Relaxed point defects in SrGaIrO6 (P312)

Each is one defect in a periodic cell, named by the atoms that it adds and removes. Nearby atoms may have rearranged, and its site needn't be the most stable one. Unless it was free, the lattice is the bulk crystal's, which may come from another functional.

One O vacancy (Ga8Ir8O47Sr8, net moment 0.3 μB), relaxed in r2SCAN:
71
Lattice="-10.2414 0 0.0393 5.1207 8.9541 -0.0196 0.0409 0 -10.7187" pbc="T T T"
Sr -2.612 4.505 -10.654
Sr -7.535 4.557 -10.664
Sr 4.987 8.801 -10.695
O 3.596 6.316 -9.156
O -6.767 2.692 -9.107
O -1.75 2.829 -9.066
O -4.57 4.565 -9.113
O -1.751 8.844 -9.079
O -1.979 0.139 -9.045
O -4.23 1.671 -8.977
O 0.707 4.5 -9.039
O -4.091 7.242 -9.01
O 0.941 7.252 -9.036
O -1.502 5.953 -8.907
O -9.172 1.773 -8.58
Ir -7.506 1.254 -8.106
Ga -5.148 3.096 -8.016
Ga -0.23 3.087 -8.044
Ir -5.145 6.011 -7.993
Ga 2.607 7.567 -7.993
Ir -2.651 1.53 -7.917
Ir 0.152 5.942 -7.936
Ga -2.512 7.222 -7.857
O -5.927 4.59 -7.005
O -3.072 8.864 -6.953
O -3.238 0.07 -6.864
O -1.054 1.754 -6.867
O -3.594 2.831 -6.868
O -3.602 6.005 -6.858
O 1.713 6.174 -6.927
O -5.987 7.331 -6.921
O -6.374 1.832 -6.819
O -0.857 7.112 -6.82
O -0.29 4.429 -6.743
Sr -10.207 0.02 -5.289
Sr -2.412 4.443 -5.326
Sr -0.011 8.932 -5.255
Sr 2.543 4.51 -5.247
O -1.89 0.064 -3.729
O -4.087 1.623 -3.666
O -9.164 1.765 -3.687
O -6.714 2.769 -3.678
O -1.573 2.754 -3.671
O -4.426 4.538 -3.726
O -6.673 6.102 -3.702
O -1.518 6.205 -3.671
O -4.187 7.268 -3.683
O 0.933 7.253 -3.693
O -7.065 0.058 -3.641
O 0.632 4.551 -3.639
Ga -5.077 2.98 -2.66
Ir -5.074 5.951 -2.657
Ga 2.591 7.461 -2.719
Ir -7.663 1.505 -2.572
Ir -2.49 1.494 -2.628
Ga 0.05 3.014 -2.551
Ir -0.012 5.98 -2.584
Ga -2.564 7.515 -2.569
O -0.909 1.642 -1.561
O -5.673 4.487 -1.577
O -3.539 6.162 -1.563
O -6.063 7.141 -1.558
O -3.027 0.021 -1.546
O -8.371 0.111 -1.509
O -6.12 1.674 -1.528
O -3.456 2.686 -1.537
O -8.547 2.835 -1.505
O -0.653 4.56 -1.523
O 1.508 6.225 -1.527
O -0.931 7.301 -1.529
Sr -4.9 0.006 -0.001
